Relaxed crystal structures

CsPdCl3 (Ibam), relaxed in r2SCAN+rVV10:
{"group": "Ibam", "cell": {"a": 10.594, "b": 13.695, "c": 8.208}, "sites": [["Cs", "8g", 0, 0.1764, 0.25], ["Pd", "8j", 0.1461, 0.4486, 0], ["Cl", "8j", 0.0622, 0.6062, 0], ["Cl", "8j", 0.1523, 0.0063, 0], ["Cl", "8j", 0.2212, 0.2919, 0]]}

ScICl3 (C2/m), relaxed in r2SCAN+rVV10:
{"group": "C2/m", "cell": {"a": 6.268, "b": 11.013, "c": 9.933, "beta": 101.45}, "sites": [["Sc", "4g", 0, 0.3332, 0], ["Cl", "4i", 0.3979, 0, 0.1434], ["Cl", "8j", 0.8676, 0.1799, 0.1478], ["I", "4i", 0.1968, 0, 0.4639]]}

LaICl3 (P21/m), relaxed in r2SCAN+rVV10:
{"group": "P2_1/m", "cell": {"a": 7.467, "b": 4.31, "c": 18.941, "beta": 90.75}, "sites": [["La", "2e", 0.0032, 0.25, 0.2322], ["La", "2e", 0.5027, 0.75, 0.114], ["Cl", "2e", 0.2374, 0.25, 0.1035], ["Cl", "2e", 0.6589, 0.25, 0.0301], ["Cl", "2e", 0.6121, 0.25, 0.2129], ["Cl", "2e", 0.2719, 0.75, 0.2377], ["Cl", "2e", 0.877, 0.75, 0.3189], ["Cl", "2e", 0.8948, 0.75, 0.1347], ["I", "2e", 0.3271, 0.25, 0.3839], ["I", "2e", 0.2382, 0.25, 0.5209]]}

AcICl3 (P21/m), relaxed in r2SCAN+rVV10:
{"group": "P2_1/m", "cell": {"a": 7.647, "b": 4.494, "c": 18.868, "beta": 93.3}, "sites": [["Ac", "2e", 0.029, 0.25, 0.239], ["Ac", "2e", 0.5141, 0.75, 0.1168], ["Cl", "2e", 0.2477, 0.25, 0.1061], ["Cl", "2e", 0.6619, 0.25, 0.0314], ["Cl", "2e", 0.6339, 0.25, 0.2191], ["Cl", "2e", 0.2964, 0.75, 0.2422], ["Cl", "2e", 0.915, 0.75, 0.3295], ["Cl", "2e", 0.9081, 0.75, 0.1396], ["I", "2e", 0.3565, 0.25, 0.3874], ["I", "2e", 0.2274, 0.25, 0.5171]]}

AcICl3 (P-1), relaxed in r2SCAN+rVV10:
{"group": "P-1", "cell": {"a": 4.496, "b": 7.64, "c": 18.775, "alpha": 89.5, "beta": 84.27, "gamma": 89.88}, "sites": [["Ac", "2i", 0.1464, 0.4918, 0.2404], ["Ac", "2i", 0.2992, 0.0004, 0.8821], ["I", "2i", 0.0079, 0.2145, 0.6085], ["I", "2i", 0.2108, 0.7272, 0.5183], ["Cl", "2i", 0.1571, 0.1026, 0.2186], ["Cl", "2i", 0.2061, 0.7343, 0.1084], ["Cl", "2i", 0.2366, 0.1582, 0.0304], ["Cl", "2i", 0.3099, 0.6086, 0.861], ["Cl", "2i", 0.3517, 0.2382, 0.7525], ["Cl", "2i", 0.3963, 0.6464, 0.6721]]}

AcICl3 (P21), relaxed in r2SCAN+rVV10:
{"group": "P2_1", "cell": {"a": 7.681, "b": 4.472, "c": 18.716, "beta": 86.51}, "sites": [["Ac", "2a", 0.9631, 0.25, 0.2367], ["Ac", "2a", 0.4834, 0.7547, 0.1185], ["Cl", "2a", 0.2213, 0.2559, 0.1069], ["Cl", "2a", 0.6524, 0.2543, 0.0306], ["Cl", "2a", 0.5758, 0.2527, 0.2191], ["Cl", "2a", 0.2301, 0.7608, 0.2483], ["Cl", "2a", 0.8138, 0.7428, 0.3273], ["Cl", "2a", 0.8734, 0.7518, 0.1364], ["I", "2a", 0.0944, 0.3677, 0.4139], ["I", "2a", 0.3692, 0.0516, 0.4652]]}

AcICl3 (P21), relaxed in r2SCAN+rVV10:
{"group": "P2_1", "cell": {"a": 7.642, "b": 4.456, "c": 18.453, "beta": 87.12}, "sites": [["Ac", "2a", 0.9723, 0.25, 0.2454], ["Ac", "2a", 0.4885, 0.7476, 0.1201], ["Cl", "2a", 0.2241, 0.2487, 0.1111], ["Cl", "2a", 0.6563, 0.2478, 0.0301], ["Cl", "2a", 0.5863, 0.2459, 0.22], ["Cl", "2a", 0.2368, 0.7519, 0.2545], ["Cl", "2a", 0.827, 0.7497, 0.3373], ["Cl", "2a", 0.88, 0.7482, 0.1423], ["I", "2a", 0.4767, 0.4667, 0.4071], ["I", "2a", 0.1581, 0.2262, 0.4408]]}

AcICl3 (P-1), relaxed in r2SCAN+rVV10:
{"group": "P-1", "cell": {"a": 7.742, "b": 4.383, "c": 9.232, "alpha": 81.33, "beta": 80.95, "gamma": 89.13}, "sites": [["Ac", "2i", 0.7242, 0.7086, 0.1263], ["Cl", "2i", 0.5528, 0.1511, 0.3111], ["Cl", "2i", -0.0122, 0.2015, 0.1482], ["Cl", "2i", 0.3422, 0.7246, 0.0846], ["I", "2i", 0.8387, 0.6231, 0.5119]]}
